Relaxed structures: Pnma LaLuO3(100) on Fd-3m Ge(110)

1 cell of LaLuO3(100) on 2 of Ge(110), with [001] along [001]; the film is strained by −2.1% and −3.5% in the plane and +2.5% along its normal. The learned potential PET-MAD placed the film on the substrate, for up to three pairs of terminations. DFT then relaxed up to 6 Å on each side of the interface, with the rest of the substrate held and the rest of the film rigid, and the same atoms of each slab alone.

The interface (44 Ge, 4 H, 14 La, 14 Lu and 42 O atoms), relaxed in r2SCAN+rVV10:
118
Lattice="0 5.658 0 -8.0016 0 0 0 0 57.6" pbc="T T F"
H -7.991 1.942 7.282
H -3.99 1.942 7.282
H -6 5.136 7.278
H -1.999 5.136 7.278
Ge -7.998 2.852 8.524
Ge -3.997 2.852 8.524
Ge -5.997 4.229 8.524
Ge -1.997 4.229 8.524
Ge -5.998 0.001 10.495
Ge -1.997 0.001 10.495
Ge -7.998 1.418 10.495
Ge -3.997 1.418 10.495
Ge -8 2.829 12.498
Ge -3.999 2.829 12.498
Ge -5.999 4.246 12.497
Ge -1.998 4.246 12.497
Ge -6.001 0 14.498
Ge -2 0 14.498
Ge -4.001 1.415 14.498
Ge 0 1.415 14.498
Ge -4.001 2.829 16.498
Ge 0 2.829 16.498
Ge -6.001 4.244 16.498
Ge -2 4.244 16.498
Ge -6.001 0 18.499
Ge -2 0 18.499
Ge -4.001 1.415 18.499
Ge 0 1.415 18.499
Ge -4.001 2.829 20.499
Ge 0 2.829 20.499
Ge -6.001 4.244 20.499
Ge -2 4.244 20.499
Ge -6.001 0 22.5
Ge -2 0 22.5
Ge -4.001 1.415 22.5
Ge 0 1.415 22.5
Ge -7.995 2.826 24.511
Ge -4.01 2.827 24.511
Ge -2.002 4.231 24.489
Ge -6.003 4.252 24.508
Ge -3.995 1.406 26.515
Ge -0.011 1.404 26.515
Ge -2.004 5.648 26.474
Ge -6.004 5.651 26.526
Ge -3.937 2.96 28.434
Ge -0.081 2.958 28.433
Ge -6.008 4.434 28.643
Ge -2.005 4.526 28.622
O -3.837 2.046 30.074
O -0.199 2.047 30.073
Lu -3.961 0.117 31.071
Lu -0.089 0.118 31.071
La -6.024 2.83 31.212
O -6.026 0.589 31.493
La -2.022 2.932 31.571
O -2.026 5.243 31.685
O -7.606 4.096 32.379
O -4.446 4.096 32.382
O -3.668 1.309 32.882
O -0.385 1.31 32.882
La -6.024 0.025 33.822
O -2.026 3.534 33.943
Lu -4.021 2.949 34.237
Lu -0.03 2.951 34.239
La -2.026 0.162 34.303
O -6.027 2.301 34.392
O -7.546 4.699 35.366
O -4.504 4.696 35.367
O -3.555 1.846 36.01
O -0.511 1.854 36.012
La -6.021 3.004 36.854
O -2.022 5.068 36.898
Lu -4.023 0.095 37.206
Lu -0.021 0.094 37.206
O -6.024 0.776 37.518
La -2.023 2.84 37.555
O -7.533 3.989 38.394
O -4.486 3.996 38.394
O -3.536 1.159 39.069
O -0.489 1.168 39.068
La -6.024 0.01 39.908
O -2.022 3.604 39.945
Lu -4.022 2.924 40.255
Lu -0.02 2.923 40.255
La -2.022 0.177 40.607
O -6.021 2.236 40.568
O -7.554 4.675 41.452
O -4.513 4.683 41.451
O -3.555 1.846 42.113
O -0.511 1.854 42.115
La -6.021 3.004 42.957
O -2.022 5.068 43.001
Lu -4.023 0.095 43.309
Lu -0.021 0.094 43.309
O -6.024 0.776 43.621
La -2.023 2.84 43.658
O -7.533 3.989 44.497
O -4.486 3.996 44.497
O -3.536 1.159 45.172
O -0.489 1.168 45.171
La -6.017 0.011 45.972
O -2.014 3.598 46.083
Lu -4.021 2.902 46.383
Lu -0.008 2.902 46.385
O -6.015 2.216 46.712
La -2.013 0.21 46.762
O -7.565 4.717 47.512
O -4.469 4.712 47.516
O -3.51 1.766 48.191
O -0.516 1.768 48.193
La -6.015 2.909 49.196
O -2.014 5.246 49.249
Lu -7.912 5.625 49.363
Lu -4.119 5.624 49.365
La -2.014 2.965 49.715
O -6.014 0.75 49.844
O -7.878 3.715 50.298
O -4.152 3.715 50.303

The strained slab of Pnma LaLuO3(100) alone (14 La, 14 Lu and 42 O atoms), relaxed in r2SCAN+rVV10:
70
Lattice="0 5.658 0 -8.0016 0 0 0 0 33.6" pbc="T T F"
O -3.895 2.127 6.789
O -0.162 2.128 6.79
O -2.028 5.125 7.229
La -6.029 2.886 7.383
Lu -3.926 0.227 7.713
Lu -0.13 0.227 7.714
O -6.029 0.535 7.748
La -2.028 2.951 7.882
O -7.55 4.093 8.886
O -4.508 4.093 8.885
O -3.588 1.147 9.542
O -0.468 1.148 9.543
La -6.027 5.629 10.316
O -2.029 3.616 10.367
Lu -4.02 2.94 10.682
Lu -0.037 2.941 10.683
O -6.03 2.254 10.932
La -2.029 0.169 11.082
O -7.552 4.663 11.91
O -4.502 4.66 11.91
O -3.558 1.844 12.55
O -0.514 1.853 12.552
La -6.024 3.002 13.394
O -2.024 5.066 13.438
Lu -4.026 0.093 13.746
Lu -0.023 0.092 13.746
O -6.027 0.774 14.058
La -2.026 2.838 14.095
O -7.536 3.987 14.934
O -4.488 3.995 14.934
O -3.538 1.158 15.609
O -0.491 1.166 15.608
La -6.026 0.008 16.448
O -2.025 3.602 16.485
Lu -4.025 2.922 16.796
Lu -0.023 2.921 16.795
La -2.024 0.175 17.147
O -6.024 2.234 17.108
O -7.557 4.673 17.992
O -4.515 4.681 17.991
O -3.558 1.844 18.653
O -0.514 1.853 18.655
La -6.024 3.002 19.497
O -2.024 5.066 19.541
Lu -4.026 0.093 19.849
Lu -0.023 0.092 19.849
O -6.027 0.774 20.161
La -2.026 2.838 20.198
O -7.536 3.987 21.037
O -4.488 3.995 21.037
O -3.538 1.158 21.712
O -0.491 1.166 21.711
La -6.019 0.009 22.512
O -2.017 3.596 22.623
Lu -4.024 2.9 22.923
Lu -0.011 2.901 22.924
La -2.016 0.209 23.302
O -6.018 2.214 23.252
O -7.568 4.715 24.052
O -4.471 4.71 24.056
O -3.512 1.764 24.731
O -0.519 1.766 24.733
La -6.017 2.907 25.736
O -2.016 5.245 25.79
Lu -7.914 5.624 25.903
Lu -4.121 5.622 25.905
La -2.017 2.963 26.255
O -6.016 0.748 26.384
O -7.88 3.713 26.838
O -4.155 3.713 26.843
